Relaxed crystal structures

TlSc4Se3 (P63/mmc), relaxed in r2SCAN+rVV10:
{"group": "P6_3/mmc", "cell": {"a": 3.775, "c": 27.594}, "sites": [["Tl", "2c", "1/3", "2/3", 0.25], ["Sc", "4e", 0, 0, 0.1728], ["Sc", "4f", "1/3", "2/3", 0.0594], ["Se", "2a", 0, 0, 0], ["Se", "4f", "1/3", "2/3", 0.6168]]}

Sc3RuC4 (Immm), relaxed in r2SCAN+rVV10:
{"group": "Immm", "cell": {"a": 3.297, "b": 4.491, "c": 12.344}, "sites": [["Sc", "2a", 0, 0, 0], ["Sc", "4j", 0.5, 0, 0.3105], ["Ru", "2c", 0.5, 0.5, 0], ["C", "8l", 0, 0.3413, 0.3705]]}

Sc2Nb3Si3 (Amm2), relaxed in r2SCAN+rVV10:
{"group": "Amm2", "cell": {"a": 5.333, "b": 13.444, "c": 7.676}, "sites": [["Sc", "2a", 0, 0, 0], ["Sc", "2b", 0.5, 0, 0.4923], ["Sc", "4d", 0, 0.1254, 0.3686], ["Nb", "4e", 0.5, 0.1318, 0.111], ["Nb", "8f", 0.2496, 0.1668, 0.7435], ["Si", "2a", 0, 0, 0.6404], ["Si", "2b", 0.5, 0, 0.8547], ["Si", "4d", 0, 0.1971, 0.0456], ["Si", "4e", 0.5, 0.1958, 0.4379]]}

Li3Sc5Te8 (R-3m), relaxed in r2SCAN+rVV10:
{"group": "R-3m", "cell": {"a": 8.267, "c": 20.487}, "sites": [["Li", "9d", 0.5, 0, 0.5], ["Sc", "3a", 0, 0, 0], ["Sc", "3b", 0, 0, 0.5], ["Sc", "9e", 0.5, 0, 0], ["Te", "6c", 0, 0, 0.251], ["Te", "18h", 0.1664, 0.8336, 0.0836]]}

Li3Sc5Te8 (R-3m), relaxed in r2SCAN:
{"group": "R-3m", "cell": {"a": 8.309, "c": 20.605}, "sites": [["Li", "9d", 0.5, 0, 0.5], ["Sc", "3a", 0, 0, 0], ["Sc", "3b", 0, 0, 0.5], ["Sc", "9e", 0.5, 0, 0], ["Te", "6c", 0, 0, 0.2516], ["Te", "18h", 0.1667, 0.8333, 0.0833]]}

Sc4As3Te (Cmmm), relaxed in r2SCAN+rVV10:
{"group": "Cmmm", "cell": {"a": 7.887, "b": 11.104, "c": 3.918}, "sites": [["Sc", "4g", 0.2696, 0, 0], ["Sc", "4j", 0, 0.259, 0.5], ["As", "2c", 0.5, 0, 0.5], ["As", "4e", 0.25, 0.25, 0], ["Te", "2d", 0, 0, 0.5]]}

Sc4BS3 (Cmmm), relaxed in r2SCAN+rVV10:
{"group": "Cmmm", "cell": {"a": 7.335, "b": 10.281, "c": 3.611}, "sites": [["Sc", "4g", 0.275, 0, 0], ["Sc", "4j", 0, 0.2678, 0.5], ["B", "2c", 0.5, 0, 0.5], ["S", "2d", 0, 0, 0.5], ["S", "4e", 0.25, 0.25, 0]]}

Sc2Nb3Ge3 (Amm2), relaxed in r2SCAN+rVV10:
{"group": "Amm2", "cell": {"a": 5.397, "b": 13.616, "c": 7.763}, "sites": [["Sc", "2a", 0, 0, 0], ["Sc", "2b", 0.5, 0, 0.4963], ["Sc", "4d", 0, 0.1267, 0.372], ["Nb", "4e", 0.5, 0.1335, 0.1105], ["Nb", "8f", 0.25, 0.167, 0.7454], ["Ge", "2a", 0, 0, 0.6378], ["Ge", "2b", 0.5, 0, 0.8588], ["Ge", "4d", 0, 0.195, 0.0497], ["Ge", "4e", 0.5, 0.193, 0.4374]]}

Sc3OsC4 (Immm), relaxed in r2SCAN+rVV10:
{"group": "Immm", "cell": {"a": 3.326, "b": 4.47, "c": 12.325}, "sites": [["Sc", "2a", 0, 0, 0], ["Sc", "4j", 0.5, 0, 0.3092], ["Os", "2c", 0.5, 0.5, 0], ["C", "8l", 0, 0.3389, 0.3716]]}
